Relaxed crystal structures

Zr2V3Os (P63/mmc), relaxed in r2SCAN:
{"group": "P6_3/mmc", "cell": {"a": 5.277, "c": 8.229}, "sites": [["Zr", "4f", "1/3", "2/3", 0.0598], ["V", "6h", 0.8316, 0.6632, 0.25], ["Os", "2a", 0, 0, 0]]}

Zr2AlB3 (P-3m1), relaxed in r2SCAN:
{"group": "P-3m1", "cell": {"a": 3.161, "c": 17.642}, "sites": [["Zr", "2c", 0, 0, 0.1013], ["Zr", "2c", 0, 0, 0.2991], ["B", "2d", "1/3", "2/3", -0.0001], ["B", "2d", "1/3", "2/3", 0.2017], ["B", "2d", "2/3", "1/3", 0.2021], ["Al", "2d", "1/3", "2/3", 0.4367]]}

Zr2BeB3 (P6/mmm), relaxed in r2SCAN:
{"group": "P6/mmm", "cell": {"a": 6.581, "c": 3.511}, "sites": [["Zr", "1a", 0, 0, 0], ["Zr", "3f", 0.5, 0, 0], ["Be", "2d", "1/3", "2/3", 0.5], ["B", "6m", 0.1599, 0.3198, 0.5]]}

Zr2BeB3 (Pmma), no spin, relaxed in r2SCAN:
{"group": "Pmma", "cell": {"a": 3.218, "b": 3.555, "c": 11.539}, "sites": [["Zr", "2e", 0.25, 0, 0.86], ["Zr", "2e", 0.25, 0, 0.3805], ["Be", "2f", 0.25, 0.5, 0.0535], ["B", "2f", 0.25, 0.5, 0.2228], ["B", "2f", 0.25, 0.5, 0.6988], ["B", "2f", 0.25, 0.5, 0.5396]]}

Zr2BeB3 (P-6m2), relaxed in r2SCAN:
{"group": "P-6m2", "cell": {"a": 3.286, "c": 7.028}, "sites": [["Zr", "2g", 0, 0, 0.2509], ["Be", "1c", "1/3", "2/3", 0], ["B", "1e", "2/3", "1/3", 0], ["B", "1d", "1/3", "2/3", 0.5], ["B", "1f", "2/3", "1/3", 0.5]]}
